Relaxed surfaces of BaSnAg2S4 (I222)

Miller indices refer to the conventional cell with roughly a = 6.9 Å, b = 7.1 Å, c = 8.1 Å. A slab's termination, or an adsorbate's site, needn't be the most stable one. Unless it was free, the lattice is the bulk crystal's, which may come from another functional.

A (100) slab with O added as an adsorbate (6 Ag, 3 Ba, 1 O, 12 S and 3 Sn atoms), relaxed in r2SCAN+rVV10 with the first 16 atoms held:
25
Lattice="6.853 0 0 0 8.0829 0 0 0 25.727" pbc="T T F"
S 5.543 2.479 6.567
S 1.31 5.604 6.567
Sn 0 4.041 7.815
Ag 3.573 2.604 7.973
Ag 3.279 5.479 7.973
Ba 0 0 8.121
S 1.487 2.687 9.219
S 5.366 5.396 9.219
S 4.838 1.409 10.268
S 2.015 6.674 10.268
Sn 3.426 0 11.614
Ag 0 1.517 11.614
Ba 3.426 4.041 11.614
Ag 0 6.566 11.614
S 2.015 1.409 12.959
S 4.838 6.674 12.959
S 5.484 2.655 14.002
S 1.481 5.439 13.961
Ag 3.336 2.629 15.147
Ag 3.53 5.508 15.235
Ba 6.818 8.001 15.156
Sn 6.851 4.119 15.393
S 5.459 5.572 16.675
S 1.559 2.753 16.797
O 0.867 1.35 16.949

A (100) slab with O added as an adsorbate (6 Ag, 3 Ba, 1 O, 12 S and 3 Sn atoms), relaxed in r2SCAN+rVV10 with the first 16 atoms held:
25
Lattice="6.853 0 0 0 8.0829 0 0 0 25.727" pbc="T T F"
S 5.543 2.479 6.567
S 1.31 5.604 6.567
Sn 0 4.041 7.815
Ag 3.573 2.604 7.973
Ag 3.279 5.479 7.973
Ba 0 0 8.121
S 1.487 2.687 9.219
S 5.366 5.396 9.219
S 4.838 1.409 10.268
S 2.015 6.674 10.268
Sn 3.426 0 11.614
Ag 0 1.517 11.614
Ba 3.426 4.041 11.614
Ag 0 6.566 11.614
S 2.015 1.409 12.959
S 4.838 6.674 12.959
S 5.441 2.735 13.757
S 1.601 5.315 14.121
Ba 0.092 0.042 15.181
Ag 3.533 2.328 15.178
Sn 6.725 4.1 15.263
Ag 3.532 5.226 15.537
O 0.503 2.395 16.168
S 5.599 5.563 16.738
S 1.98 2.006 16.924

A (100) slab with O added as an adsorbate (6 Ag, 3 Ba, 1 O, 12 S and 3 Sn atoms), relaxed in r2SCAN+rVV10 with the first 16 atoms held:
25
Lattice="6.853 0 0 0 8.0829 0 0 0 25.727" pbc="T T F"
S 5.543 2.479 6.567
S 1.31 5.604 6.567
Sn 0 4.041 7.815
Ag 3.573 2.604 7.973
Ag 3.279 5.479 7.973
Ba 0 0 8.121
S 1.487 2.687 9.219
S 5.366 5.396 9.219
S 4.838 1.409 10.268
S 2.015 6.674 10.268
Sn 3.426 0 11.614
Ag 0 1.517 11.614
Ba 3.426 4.041 11.614
Ag 0 6.566 11.614
S 2.015 1.409 12.959
S 4.838 6.674 12.959
S 5.523 2.797 13.872
S 1.49 5.351 14.107
Ag 3.511 2.414 15.065
Ba 0.013 0.08 15.183
Ag 3.504 5.41 15.373
Sn 6.741 4.153 15.494
O 1.847 1.612 16.175
S 5.443 5.706 16.747
S 0.86 2.55 17.085

A (100) slab with O added as an adsorbate (6 Ag, 3 Ba, 1 O, 12 S and 3 Sn atoms), relaxed in r2SCAN+rVV10 with the first 16 atoms held:
25
Lattice="6.853 0 0 0 8.0829 0 0 0 25.727" pbc="T T F"
S 5.543 2.479 6.567
S 1.31 5.604 6.567
Sn 0 4.041 7.815
Ag 3.573 2.604 7.973
Ag 3.279 5.479 7.973
Ba 0 0 8.121
S 1.487 2.687 9.219
S 5.366 5.396 9.219
S 4.838 1.409 10.268
S 2.015 6.674 10.268
Sn 3.426 0 11.614
Ag 0 1.517 11.614
Ba 3.426 4.041 11.614
Ag 0 6.566 11.614
S 2.015 1.409 12.959
S 4.838 6.674 12.959
S 1.29 5.185 13.845
S 5.342 2.664 14.071
O 2.011 6.311 14.793
Ba 0.106 8.002 15.114
Ag 3.302 2.683 15.332
Sn 6.841 3.893 15.533
Ag 3.915 5.748 15.612
S 1.387 2.398 16.744
S 5.861 5.558 16.915

A (100) slab with O added as an adsorbate (6 Ag, 3 Ba, 1 O, 12 S and 3 Sn atoms), relaxed in r2SCAN+rVV10 with the first 16 atoms held:
25
Lattice="6.853 0 0 0 8.0829 0 0 0 25.727" pbc="T T F"
S 5.543 2.479 6.567
S 1.31 5.604 6.567
Sn 0 4.041 7.815
Ag 3.573 2.604 7.973
Ag 3.279 5.479 7.973
Ba 0 0 8.121
S 1.487 2.687 9.219
S 5.366 5.396 9.219
S 4.838 1.409 10.268
S 2.015 6.674 10.268
Sn 3.426 0 11.614
Ag 0 1.517 11.614
Ba 3.426 4.041 11.614
Ag 0 6.566 11.614
S 2.015 1.409 12.959
S 4.838 6.674 12.959
S 1.343 5.4 13.897
S 5.303 2.633 13.983
Ba 0.059 0.113 15.09
Ag 3.382 5.496 15.195
Ag 3.234 2.631 15.269
Sn 6.754 4.059 15.372
S 5.333 5.807 16.591
S 1.259 2.571 16.667
O 5.188 5.53 18.061

A (100) slab with S added as an adsorbate (6 Ag, 3 Ba, 13 S and 3 Sn atoms), relaxed in r2SCAN+rVV10 with the first 16 atoms held:
25
Lattice="6.853 0 0 0 8.0829 0 0 0 25.727" pbc="T T F"
S 5.543 2.479 6.567
S 1.31 5.604 6.567
Sn 0 4.041 7.815
Ag 3.573 2.604 7.973
Ag 3.279 5.479 7.973
Ba 0 0 8.121
S 1.487 2.687 9.219
S 5.366 5.396 9.219
S 4.838 1.409 10.268
S 2.015 6.674 10.268
Sn 3.426 0 11.614
Ag 0 1.517 11.614
Ba 3.426 4.041 11.614
Ag 0 6.566 11.614
S 2.015 1.409 12.959
S 4.838 6.674 12.959
S 5.539 2.795 13.791
S 1.551 5.311 14.118
Ba 6.831 0.039 15.165
Ag 3.617 2.37 15.162
Sn 6.782 4.093 15.427
Ag 3.531 5.366 15.419
S 5.51 5.635 16.72
S 2.268 1.335 16.816
S 0.606 2.526 17.207

A (100) slab with S added as an adsorbate (6 Ag, 3 Ba, 13 S and 3 Sn atoms), relaxed in r2SCAN+rVV10 with the first 16 atoms held:
25
Lattice="6.853 0 0 0 8.0829 0 0 0 25.727" pbc="T T F"
S 5.543 2.479 6.567
S 1.31 5.604 6.567
Sn 0 4.041 7.815
Ag 3.573 2.604 7.973
Ag 3.279 5.479 7.973
Ba 0 0 8.121
S 1.487 2.687 9.219
S 5.366 5.396 9.219
S 4.838 1.409 10.268
S 2.015 6.674 10.268
Sn 3.426 0 11.614
Ag 0 1.517 11.614
Ba 3.426 4.041 11.614
Ag 0 6.566 11.614
S 2.015 1.409 12.959
S 4.838 6.674 12.959
S 5.403 2.638 14.011
S 1.445 5.363 13.964
Ba 0.033 8.065 15.141
Ag 3.252 2.531 15.164
Ag 3.454 5.45 15.276
Sn 6.736 4.13 15.393
S 5.411 5.636 16.656
S 1.468 2.865 16.809
S 0.459 1.354 17.753

A (100) slab with S added as an adsorbate (6 Ag, 3 Ba, 13 S and 3 Sn atoms), relaxed in r2SCAN+rVV10 with the first 16 atoms held:
25
Lattice="6.853 0 0 0 8.0829 0 0 0 25.727" pbc="T T F"
S 5.543 2.479 6.567
S 1.31 5.604 6.567
Sn 0 4.041 7.815
Ag 3.573 2.604 7.973
Ag 3.279 5.479 7.973
Ba 0 0 8.121
S 1.487 2.687 9.219
S 5.366 5.396 9.219
S 4.838 1.409 10.268
S 2.015 6.674 10.268
Sn 3.426 0 11.614
Ag 0 1.517 11.614
Ba 3.426 4.041 11.614
Ag 0 6.566 11.614
S 2.015 1.409 12.959
S 4.838 6.674 12.959
S 1.317 5.313 13.715
S 5.307 2.717 14.182
Ag 3.353 5.861 14.946
Ba 0.007 8.062 15.06
Sn 0.224 3.867 15.345
Ag 3.589 3.146 15.884
S 1.434 2.266 16.612
S 6.34 5.573 16.988
S 4.269 5.452 17.111

A (100) slab (6 Ag, 3 Ba, 12 S and 3 Sn atoms), relaxed in r2SCAN+rVV10 with the first 16 atoms held:
24
Lattice="6.853 0 0 0 8.0829 0 0 0 25.727" pbc="T T F"
S 5.543 2.479 6.567
S 1.31 5.604 6.567
Sn 0 4.041 7.815
Ag 3.573 2.604 7.973
Ag 3.279 5.479 7.973
Ba 0 0 8.121
S 1.487 2.687 9.219
S 5.366 5.396 9.219
S 4.838 1.409 10.268
S 2.015 6.674 10.268
Sn 3.426 0 11.614
Ag 0 1.517 11.614
Ba 3.426 4.041 11.614
Ag 0 6.566 11.614
S 2.015 1.409 12.959
S 4.838 6.674 12.959
S 5.362 2.684 14.019
S 1.494 5.386 14.013
Ba 0.009 8.078 15.106
Ag 3.273 2.595 15.258
Ag 3.578 5.467 15.263
Sn 0.002 4.037 15.415
S 1.309 2.477 16.672
S 5.55 5.603 16.666

A (100) slab (6 Ag, 3 Ba, 12 S and 3 Sn atoms), relaxed in HSE06+D4 with the first 16 atoms held:
24
Lattice="6.853 0 0 0 8.0829 0 0 0 25.727" pbc="T T F"
S 5.543 2.479 6.567
S 1.31 5.604 6.567
Sn 0 4.041 7.815
Ag 3.573 2.604 7.973
Ag 3.279 5.479 7.973
Ba 0 0 8.121
S 1.487 2.687 9.219
S 5.366 5.396 9.219
S 4.838 1.409 10.268
S 2.015 6.674 10.268
Sn 3.426 0 11.614
Ag 0 1.517 11.614
Ba 3.426 4.041 11.614
Ag 0 6.566 11.614
S 2.015 1.409 12.959
S 4.838 6.674 12.959
S 5.362 2.691 14.024
S 1.491 5.392 14.024
Ba 0 0 15.098
Ag 3.295 2.555 15.292
Ag 3.558 5.528 15.292
Sn 0 4.041 15.398
S 1.285 2.465 16.644
S 5.568 5.618 16.644

A (100) slab with O added as an adsorbate (6 Ag, 3 Ba, 1 O, 12 S and 3 Sn atoms), relaxed in HSE06+D4 with the first 16 atoms held:
25
Lattice="6.853 0 0 0 8.0829 0 0 0 25.727" pbc="T T F"
S 5.543 2.479 6.567
S 1.31 5.604 6.567
Sn 0 4.041 7.815
Ag 3.573 2.604 7.973
Ag 3.279 5.479 7.973
Ba 0 0 8.121
S 1.487 2.687 9.219
S 5.366 5.396 9.219
S 4.838 1.409 10.268
S 2.015 6.674 10.268
Sn 3.426 0 11.614
Ag 0 1.517 11.614
Ba 3.426 4.041 11.614
Ag 0 6.566 11.614
S 2.015 1.409 12.959
S 4.838 6.674 12.959
S 5.515 2.791 13.888
S 1.484 5.35 14.101
Ag 3.519 2.368 15.095
Ba 0.028 0.077 15.175
Ag 3.489 5.51 15.377
Sn 6.736 4.161 15.468
O 1.809 1.625 16.177
S 5.464 5.729 16.714
S 0.825 2.569 17.066

A (100) slab with S added as an adsorbate (6 Ag, 3 Ba, 13 S and 3 Sn atoms), relaxed in HSE06+D4 with the first 16 atoms held:
25
Lattice="6.853 0 0 0 8.0829 0 0 0 25.727" pbc="T T F"
S 5.543 2.479 6.567
S 1.31 5.604 6.567
Sn 0 4.041 7.815
Ag 3.573 2.604 7.973
Ag 3.279 5.479 7.973
Ba 0 0 8.121
S 1.487 2.687 9.219
S 5.366 5.396 9.219
S 4.838 1.409 10.268
S 2.015 6.674 10.268
Sn 3.426 0 11.614
Ag 0 1.517 11.614
Ba 3.426 4.041 11.614
Ag 0 6.566 11.614
S 2.015 1.409 12.959
S 4.838 6.674 12.959
S 5.533 2.798 13.791
S 1.559 5.3 14.107
Ba 6.842 0.04 15.144
Ag 3.599 2.322 15.118
Sn 6.784 4.098 15.393
Ag 3.521 5.445 15.434
S 5.542 5.656 16.68
S 2.246 1.317 16.795
S 0.594 2.521 17.152
